Relaxed structures from a DFT study of H at the Σ5 (210)[001] symmetric tilt grain boundary in fcc Rh

They can include metastable forms and reference structures, such as a clean host or a free molecule. Learned potentials proposed many of the starting structures, and made any amorphous part.

A slab (HRh149, net moment 8 μB), relaxed in r2SCAN with the first 25 atoms held:
150
Lattice="9.5015 -4.2492 0 0 8.4984 0 0 0 37.74" pbc="T T F"
Rh 8.548 -3.457 17.471
Rh 2.847 0.792 17.471
Rh 6.647 0.792 17.471
Rh 0.946 5.041 17.471
Rh 4.747 5.041 17.471
Rh 6.647 -1.758 18.122
Rh 0.947 2.491 18.122
Rh 4.747 2.491 18.122
Rh 8.548 2.491 18.122
Rh 2.847 6.74 18.122
Rh 0.947 0.028 19.313
Rh 4.747 0.028 19.313
Rh 8.548 0.028 19.313
Rh 2.847 4.278 19.313
Rh 6.647 4.278 19.313
Rh 6.647 -1.56 20.485
Rh 0.947 2.688 20.485
Rh 4.747 2.688 20.485
Rh 8.548 2.688 20.485
Rh 2.847 6.938 20.485
Rh 8.548 -3.306 21.118
Rh 2.847 0.943 21.118
Rh 6.647 0.943 21.118
Rh 0.946 5.192 21.118
Rh 4.747 5.192 21.118
Rh 2.845 -0.075 6.493
Rh 6.646 -0.075 6.493
Rh 0.945 4.174 6.493
Rh 4.746 4.174 6.493
Rh 8.546 4.174 6.493
Rh 6.646 -2.635 7.255
Rh 0.945 1.614 7.255
Rh 4.745 1.614 7.255
Rh 8.546 1.614 7.255
Rh 2.845 5.863 7.255
Rh 4.745 -0.954 8.011
Rh 8.545 -0.954 8.011
Rh 2.844 3.295 8.011
Rh 6.645 3.295 8.011
Rh 0.944 7.544 8.011
Rh 8.546 -3.464 8.923
Rh 2.845 0.785 8.923
Rh 6.646 0.785 8.923
Rh 0.945 5.035 8.923
Rh 4.745 5.035 8.923
Rh 6.646 -1.754 9.775
Rh 0.945 2.495 9.775
Rh 4.745 2.495 9.775
Rh 8.546 2.495 9.775
Rh 2.845 6.744 9.775
Rh 0.945 -0.071 10.594
Rh 4.746 -0.071 10.594
Rh 8.547 -0.071 10.594
Rh 2.846 4.179 10.594
Rh 6.646 4.179 10.594
Rh 8.546 -2.624 11.458
Rh 2.845 1.626 11.458
Rh 6.646 1.626 11.458
Rh 0.945 5.875 11.458
Rh 4.746 5.875 11.458
Rh 2.846 -0.931 12.316
Rh 6.647 -0.931 12.316
Rh 0.946 3.318 12.316
Rh 4.747 3.318 12.316
Rh 8.547 3.318 12.316
Rh 0.946 0.76 13.126
Rh 4.746 0.76 13.126
Rh 8.547 0.76 13.126
Rh 2.846 5.01 13.127
Rh 6.647 5.01 13.127
Rh 4.746 -1.781 14.017
Rh 8.547 -1.781 14.017
Rh 2.846 2.468 14.017
Rh 6.647 2.468 14.017
Rh 0.946 6.717 14.017
Rh 2.847 -0.083 14.871
Rh 6.648 -0.083 14.872
Rh 0.947 4.167 14.872
Rh 4.747 4.167 14.872
Rh 8.548 4.167 14.872
Rh 6.647 -2.648 15.67
Rh 0.946 1.601 15.67
Rh 4.746 1.601 15.67
Rh 8.547 1.601 15.67
Rh 2.846 5.85 15.67
Rh 4.747 -0.913 16.567
Rh 8.548 -0.912 16.567
Rh 2.847 3.337 16.567
Rh 6.648 3.337 16.567
Rh 0.947 7.586 16.567
Rh 4.748 -0.758 22.038
Rh 8.548 -0.756 22.036
Rh 2.848 3.493 22.039
Rh 6.646 3.494 22.038
Rh 0.947 7.743 22.037
Rh 6.647 -2.474 22.908
Rh 0.946 1.776 22.909
Rh 4.749 1.773 22.907
Rh 8.547 1.777 22.909
Rh 2.847 6.024 22.908
Rh 2.846 0.091 23.712
Rh 6.648 0.091 23.712
Rh 0.946 4.339 23.713
Rh 4.748 4.335 23.729
Rh 8.547 4.34 23.711
Rh 4.746 -1.615 24.594
Rh 8.546 -1.616 24.591
Rh 2.843 2.633 24.591
Rh 6.651 2.631 24.599
Rh 0.947 6.882 24.591
Rh 0.951 0.94 25.45
Rh 8.546 0.939 25.448
Rh 4.744 0.942 25.455
Rh 2.842 5.185 25.457
Rh 6.651 5.186 25.456
Rh 6.642 -0.75 26.269
Rh 2.85 -0.75 26.272
Rh 0.94 3.502 26.282
Rh 4.745 3.498 26.264
Rh 8.549 3.499 26.273
Rh 8.554 -2.447 27.127
Rh 6.638 1.804 27.149
Rh 0.949 6.056 27.133
Rh 4.745 6.053 27.137
Rh 2.852 1.804 27.151
Rh 0.948 0.111 27.966
Rh 4.745 0.125 27.99
Rh 8.54 0.114 27.966
Rh 2.849 4.355 27.977
Rh 6.638 4.356 27.975
Rh 6.65 -1.592 28.803
Rh 0.942 2.638 28.815
Rh 8.559 2.644 28.804
Rh 2.848 6.91 28.815
Rh 4.745 2.653 28.856
Rh 8.548 -3.331 29.698
Rh 6.617 0.936 29.72
Rh 4.747 5.14 29.729
Rh 0.936 5.166 29.708
Rh 2.881 0.952 29.77
Rh 4.764 -0.809 30.466
Rh 8.535 -0.76 30.485
Rh 2.803 3.51 30.466
Rh 6.682 3.489 30.457
Rh 0.939 7.739 30.485
H 3.805 0.505 31.148
Rh 6.671 -2.467 31.236
Rh 0.918 1.792 31.236
Rh 8.543 1.78 31.224
Rh 2.828 6.035 31.242

A slab (HRh149, net moment 8.3 μB), relaxed in r2SCAN with the first 25 atoms held:
150
Lattice="9.5015 -4.2492 0 0 8.4984 0 0 0 37.74" pbc="T T F"
Rh 8.548 -3.457 17.471
Rh 2.847 0.792 17.471
Rh 6.647 0.792 17.471
Rh 0.946 5.041 17.471
Rh 4.747 5.041 17.471
Rh 6.647 -1.758 18.122
Rh 0.947 2.491 18.122
Rh 4.747 2.491 18.122
Rh 8.548 2.491 18.122
Rh 2.847 6.74 18.122
Rh 0.947 0.028 19.313
Rh 4.747 0.028 19.313
Rh 8.548 0.028 19.313
Rh 2.847 4.278 19.313
Rh 6.647 4.278 19.313
Rh 6.647 -1.56 20.485
Rh 0.947 2.688 20.485
Rh 4.747 2.688 20.485
Rh 8.548 2.688 20.485
Rh 2.847 6.938 20.485
Rh 8.548 -3.306 21.118
Rh 2.847 0.943 21.118
Rh 6.647 0.943 21.118
Rh 0.946 5.192 21.118
Rh 4.747 5.192 21.118
Rh 2.845 -0.075 6.493
Rh 6.646 -0.075 6.493
Rh 0.945 4.174 6.493
Rh 4.746 4.174 6.493
Rh 8.546 4.174 6.493
Rh 6.646 -2.635 7.255
Rh 0.945 1.614 7.255
Rh 4.745 1.614 7.255
Rh 8.546 1.614 7.255
Rh 2.845 5.863 7.255
Rh 4.745 -0.954 8.011
Rh 8.545 -0.954 8.011
Rh 2.845 3.295 8.011
Rh 6.645 3.295 8.011
Rh 0.944 7.544 8.011
Rh 8.546 -3.464 8.923
Rh 2.845 0.785 8.923
Rh 6.646 0.785 8.923
Rh 0.945 5.035 8.923
Rh 4.745 5.034 8.923
Rh 6.646 -1.754 9.775
Rh 0.945 2.495 9.775
Rh 4.745 2.495 9.775
Rh 8.546 2.495 9.775
Rh 2.845 6.744 9.775
Rh 0.945 -0.071 10.594
Rh 4.746 -0.071 10.594
Rh 8.547 -0.071 10.594
Rh 2.846 4.179 10.594
Rh 6.646 4.179 10.594
Rh 8.546 -2.624 11.458
Rh 2.845 1.626 11.458
Rh 6.646 1.626 11.458
Rh 0.945 5.875 11.458
Rh 4.746 5.875 11.458
Rh 2.846 -0.931 12.316
Rh 6.647 -0.931 12.316
Rh 0.946 3.318 12.316
Rh 4.747 3.318 12.316
Rh 8.547 3.318 12.316
Rh 0.946 0.76 13.126
Rh 4.746 0.76 13.126
Rh 8.547 0.76 13.127
Rh 2.846 5.01 13.127
Rh 6.647 5.01 13.126
Rh 4.747 -1.781 14.017
Rh 8.547 -1.781 14.017
Rh 2.846 2.468 14.017
Rh 6.647 2.468 14.017
Rh 0.946 6.717 14.017
Rh 2.847 -0.083 14.871
Rh 6.648 -0.083 14.872
Rh 0.947 4.167 14.872
Rh 4.748 4.167 14.872
Rh 8.548 4.167 14.872
Rh 6.647 -2.648 15.67
Rh 0.946 1.601 15.67
Rh 4.746 1.601 15.67
Rh 8.547 1.601 15.67
Rh 2.846 5.85 15.67
Rh 4.747 -0.912 16.567
Rh 8.548 -0.913 16.567
Rh 2.847 3.337 16.567
Rh 6.648 3.337 16.567
Rh 0.947 7.586 16.567
Rh 4.747 -0.755 22.036
Rh 8.548 -0.757 22.039
Rh 2.847 3.494 22.038
Rh 6.648 3.494 22.035
Rh 0.947 7.741 22.037
Rh 6.648 -2.472 22.909
Rh 0.948 1.775 22.906
Rh 4.747 1.777 22.909
Rh 8.548 1.775 22.909
Rh 2.847 6.025 22.909
Rh 2.847 0.091 23.711
Rh 6.649 0.09 23.713
Rh 0.946 4.336 23.725
Rh 4.747 4.34 23.711
Rh 8.548 4.341 23.71
Rh 4.746 -1.615 24.59
Rh 8.545 -1.618 24.6
Rh 2.849 2.632 24.599
Rh 6.649 2.633 24.59
Rh 0.945 6.884 24.592
Rh 4.745 0.941 25.447
Rh 6.652 5.19 25.449
Rh 0.946 0.942 25.454
Rh 8.544 0.935 25.458
Rh 2.849 5.186 25.457
Rh 2.844 -0.748 26.267
Rh 6.641 -0.747 26.281
Rh 0.943 3.499 26.268
Rh 4.749 3.501 26.272
Rh 8.549 3.502 26.268
Rh 6.65 1.808 27.131
Rh 0.944 6.052 27.134
Rh 4.749 6.055 27.129
Rh 8.555 -2.445 27.157
Rh 2.836 1.804 27.15
Rh 0.95 0.12 27.981
Rh 4.745 0.114 27.967
Rh 8.552 0.105 27.985
Rh 2.839 4.357 27.976
Rh 6.647 4.363 27.965
Rh 6.639 -1.604 28.813
Rh 4.752 2.65 28.8
Rh 8.548 2.664 28.805
Rh 2.85 6.907 28.802
Rh 0.967 2.658 28.876
Rh 2.826 0.928 29.723
Rh 6.635 0.93 29.702
Rh 0.951 5.164 29.73
Rh 4.75 5.171 29.7
Rh 8.571 -3.341 29.756
Rh 0.96 7.692 30.445
Rh 4.741 -0.756 30.487
Rh 8.491 -0.725 30.497
H 0.168 2.084 30.501
Rh 2.901 3.504 30.469
Rh 6.644 3.488 30.488
Rh 6.618 -2.471 31.236
Rh 4.748 1.782 31.227
Rh 8.53 1.808 31.236
Rh 2.872 6.05 31.241

A slab (HRh150, net moment 7 μB), relaxed in r2SCAN with the first 25 atoms held:
151
Lattice="9.5015 -4.2492 0 0 8.4984 0 0 0 37.74" pbc="T T F"
Rh 8.548 -3.457 17.471
Rh 2.847 0.792 17.471
Rh 6.647 0.792 17.471
Rh 0.946 5.041 17.471
Rh 4.747 5.041 17.471
Rh 6.647 -1.758 18.122
Rh 0.947 2.491 18.122
Rh 4.747 2.491 18.122
Rh 8.548 2.491 18.122
Rh 2.847 6.74 18.122
Rh 0.947 0.028 19.313
Rh 4.747 0.028 19.313
Rh 8.548 0.028 19.313
Rh 2.847 4.278 19.313
Rh 6.647 4.278 19.313
Rh 6.647 -1.56 20.485
Rh 0.947 2.688 20.485
Rh 4.747 2.688 20.485
Rh 8.548 2.688 20.485
Rh 2.847 6.938 20.485
Rh 8.548 -3.306 21.118
Rh 2.847 0.943 21.118
Rh 6.647 0.943 21.118
Rh 0.946 5.192 21.118
Rh 4.747 5.192 21.118
Rh 2.845 -0.075 6.493
Rh 6.646 -0.075 6.493
Rh 0.945 4.174 6.493
Rh 4.746 4.174 6.493
Rh 8.546 4.174 6.493
Rh 6.646 -2.635 7.255
Rh 0.945 1.614 7.255
Rh 4.745 1.614 7.255
Rh 8.546 1.614 7.255
Rh 2.845 5.863 7.255
Rh 4.745 -0.954 8.011
Rh 8.545 -0.954 8.011
Rh 2.844 3.295 8.011
Rh 6.645 3.295 8.011
Rh 0.944 7.545 8.011
Rh 8.546 -3.464 8.923
Rh 2.845 0.785 8.923
Rh 6.646 0.785 8.923
Rh 0.945 5.035 8.923
Rh 4.745 5.035 8.923
Rh 6.646 -1.754 9.775
Rh 0.945 2.495 9.775
Rh 4.745 2.495 9.775
Rh 8.546 2.495 9.775
Rh 2.845 6.744 9.775
Rh 0.945 -0.07 10.594
Rh 4.746 -0.07 10.594
Rh 8.547 -0.07 10.594
Rh 2.846 4.179 10.594
Rh 6.646 4.179 10.594
Rh 8.546 -2.623 11.459
Rh 2.845 1.626 11.459
Rh 6.646 1.626 11.459
Rh 0.945 5.875 11.459
Rh 4.746 5.875 11.459
Rh 2.846 -0.931 12.316
Rh 6.647 -0.931 12.316
Rh 0.946 3.318 12.316
Rh 4.747 3.318 12.316
Rh 8.547 3.318 12.316
Rh 0.946 0.76 13.127
Rh 4.746 0.76 13.127
Rh 8.547 0.76 13.127
Rh 2.846 5.01 13.127
Rh 6.647 5.01 13.127
Rh 4.746 -1.781 14.017
Rh 8.547 -1.781 14.018
Rh 2.846 2.468 14.018
Rh 6.647 2.468 14.017
Rh 0.946 6.718 14.017
Rh 2.847 -0.082 14.872
Rh 6.648 -0.082 14.872
Rh 0.947 4.167 14.872
Rh 4.747 4.167 14.872
Rh 8.548 4.167 14.872
Rh 6.647 -2.648 15.67
Rh 0.946 1.601 15.67
Rh 4.747 1.601 15.671
Rh 8.547 1.601 15.67
Rh 2.846 5.851 15.67
Rh 4.747 -0.912 16.567
Rh 8.548 -0.912 16.567
Rh 2.847 3.337 16.567
Rh 6.648 3.337 16.567
Rh 0.947 7.586 16.567
Rh 4.747 -0.757 22.038
Rh 8.548 -0.758 22.037
Rh 2.847 3.492 22.039
Rh 6.647 3.493 22.037
Rh 0.947 7.742 22.037
Rh 6.647 -2.474 22.91
Rh 0.947 1.776 22.91
Rh 4.748 1.775 22.911
Rh 8.548 1.775 22.911
Rh 2.846 6.024 22.911
Rh 2.846 0.09 23.712
Rh 6.647 0.089 23.712
Rh 0.947 4.338 23.713
Rh 4.747 4.339 23.712
Rh 8.548 4.34 23.711
Rh 4.746 -1.617 24.594
Rh 8.547 -1.617 24.597
Rh 2.844 2.631 24.597
Rh 6.646 2.631 24.595
Rh 0.946 6.881 24.596
Rh 8.548 0.938 25.445
Rh 0.945 0.937 25.455
Rh 4.747 0.937 25.455
Rh 2.846 5.185 25.456
Rh 6.648 5.185 25.454
Rh 2.845 -0.75 26.27
Rh 6.649 -0.753 26.273
Rh 0.94 3.496 26.277
Rh 4.746 3.495 26.27
Rh 8.547 3.497 26.269
Rh 8.547 -2.446 27.145
Rh 2.844 1.801 27.144
Rh 6.649 1.803 27.143
Rh 4.742 6.048 27.137
Rh 0.944 6.051 27.141
Rh 0.945 0.114 27.979
Rh 4.755 0.109 27.97
Rh 8.547 0.11 27.987
Rh 2.843 4.362 27.976
Rh 6.646 4.362 27.977
Rh 6.645 -1.597 28.815
Rh 0.945 2.655 28.826
Rh 4.741 2.656 28.813
Rh 8.545 2.655 28.813
Rh 2.845 6.909 28.813
Rh 8.539 -3.332 29.723
Rh 2.852 0.918 29.732
Rh 6.646 0.918 29.723
Rh 0.947 5.176 29.718
Rh 4.746 5.169 29.725
Rh 4.746 -0.76 30.483
Rh 8.533 -0.753 30.535
Rh 2.85 3.489 30.485
Rh 6.643 3.483 30.487
Rh 0.946 7.733 30.488
Rh 4.749 1.793 31.249
Rh 8.544 1.805 31.247
Rh 2.847 6.045 31.246
Rh 6.626 -2.47 31.251
Rh 0.94 1.777 31.252
H 9.385 -1.235 31.964

A slab (HRh150, net moment 7.4 μB), relaxed in r2SCAN with the first 25 atoms held:
151
Lattice="9.5015 -4.2492 0 0 8.4984 0 0 0 37.74" pbc="T T F"
Rh 8.548 -3.457 17.471
Rh 2.847 0.792 17.471
Rh 6.647 0.792 17.471
Rh 0.946 5.041 17.471
Rh 4.747 5.041 17.471
Rh 6.647 -1.758 18.122
Rh 0.947 2.491 18.122
Rh 4.747 2.491 18.122
Rh 8.548 2.491 18.122
Rh 2.847 6.74 18.122
Rh 0.947 0.028 19.313
Rh 4.747 0.028 19.313
Rh 8.548 0.028 19.313
Rh 2.847 4.278 19.313
Rh 6.647 4.278 19.313
Rh 6.647 -1.56 20.485
Rh 0.947 2.688 20.485
Rh 4.747 2.688 20.485
Rh 8.548 2.688 20.485
Rh 2.847 6.938 20.485
Rh 8.548 -3.306 21.118
Rh 2.847 0.943 21.118
Rh 6.647 0.943 21.118
Rh 0.946 5.192 21.118
Rh 4.747 5.192 21.118
Rh 2.845 -0.075 6.493
Rh 6.646 -0.075 6.493
Rh 0.945 4.175 6.493
Rh 4.746 4.175 6.493
Rh 8.546 4.175 6.493
Rh 6.646 -2.635 7.256
Rh 0.945 1.615 7.256
Rh 4.746 1.615 7.256
Rh 8.546 1.615 7.256
Rh 2.845 5.864 7.256
Rh 4.745 -0.953 8.011
Rh 8.545 -0.953 8.012
Rh 2.845 3.296 8.011
Rh 6.645 3.296 8.012
Rh 0.944 7.545 8.011
Rh 8.546 -3.463 8.923
Rh 2.845 0.786 8.923
Rh 6.646 0.786 8.923
Rh 0.945 5.035 8.923
Rh 4.745 5.035 8.923
Rh 6.646 -1.754 9.775
Rh 0.945 2.496 9.775
Rh 4.746 2.496 9.775
Rh 8.546 2.496 9.775
Rh 2.845 6.745 9.775
Rh 0.945 -0.07 10.595
Rh 4.746 -0.07 10.595
Rh 8.547 -0.07 10.595
Rh 2.846 4.179 10.595
Rh 6.646 4.179 10.595
Rh 8.546 -2.623 11.459
Rh 2.846 1.626 11.459
Rh 6.646 1.626 11.459
Rh 0.945 5.876 11.459
Rh 4.746 5.875 11.459
Rh 2.846 -0.931 12.316
Rh 6.647 -0.931 12.316
Rh 0.946 3.318 12.316
Rh 4.747 3.318 12.316
Rh 8.547 3.318 12.316
Rh 0.946 0.761 13.127
Rh 4.746 0.761 13.127
Rh 8.547 0.761 13.127
Rh 2.846 5.01 13.127
Rh 6.647 5.01 13.127
Rh 4.747 -1.781 14.018
Rh 8.547 -1.781 14.018
Rh 2.846 2.469 14.018
Rh 6.647 2.469 14.018
Rh 0.946 6.718 14.018
Rh 2.847 -0.082 14.872
Rh 6.648 -0.082 14.872
Rh 0.947 4.167 14.872
Rh 4.748 4.167 14.872
Rh 8.548 4.167 14.872
Rh 6.647 -2.648 15.671
Rh 0.946 1.601 15.671
Rh 4.747 1.601 15.67
Rh 8.547 1.601 15.671
Rh 2.846 5.851 15.67
Rh 4.747 -0.912 16.567
Rh 8.548 -0.912 16.568
Rh 2.847 3.337 16.567
Rh 6.648 3.337 16.567
Rh 0.947 7.586 16.567
Rh 4.748 -0.757 22.037
Rh 8.548 -0.757 22.037
Rh 2.847 3.492 22.038
Rh 6.647 3.492 22.038
Rh 0.947 7.742 22.037
Rh 6.648 -2.474 22.91
Rh 0.947 1.774 22.912
Rh 4.747 1.775 22.91
Rh 8.548 1.775 22.91
Rh 2.847 6.025 22.91
Rh 2.847 0.09 23.712
Rh 6.648 0.09 23.713
Rh 0.946 4.339 23.712
Rh 4.747 4.339 23.712
Rh 8.547 4.338 23.712
Rh 4.747 -1.617 24.594
Rh 8.548 -1.618 24.594
Rh 2.846 2.631 24.595
Rh 6.647 2.631 24.594
Rh 0.946 6.881 24.594
Rh 0.944 0.936 25.455
Rh 4.747 0.937 25.454
Rh 8.549 0.937 25.453
Rh 2.847 5.186 25.453
Rh 6.65 5.185 25.455
Rh 2.845 -0.753 26.272
Rh 6.649 -0.752 26.271
Rh 0.945 3.497 26.271
Rh 4.746 3.496 26.27
Rh 8.549 3.496 26.272
Rh 2.844 1.803 27.14
Rh 6.647 1.802 27.141
Rh 0.946 6.053 27.143
Rh 4.754 6.05 27.134
Rh 8.55 -2.449 27.151
Rh 0.944 0.11 27.983
Rh 4.74 0.113 27.975
Rh 8.547 0.113 27.975
Rh 2.845 4.364 27.975
Rh 6.651 4.361 27.977
Rh 6.649 -1.591 28.816
Rh 0.946 2.656 28.815
Rh 4.744 2.655 28.81
Rh 8.542 2.653 28.816
Rh 2.849 6.904 28.811
Rh 8.529 -3.324 29.749
Rh 2.837 0.92 29.722
Rh 6.636 0.917 29.721
Rh 0.947 5.17 29.729
Rh 4.754 5.175 29.705
Rh 4.739 -0.76 30.487
Rh 8.539 -0.752 30.485
Rh 2.862 3.495 30.485
Rh 6.631 3.48 30.488
Rh 0.956 7.704 30.513
Rh 4.737 1.791 31.247
Rh 8.532 1.773 31.25
Rh 2.866 6.026 31.245
Rh 6.615 -2.442 31.257
Rh 0.973 1.861 31.268
H 9.452 -3.879 31.411
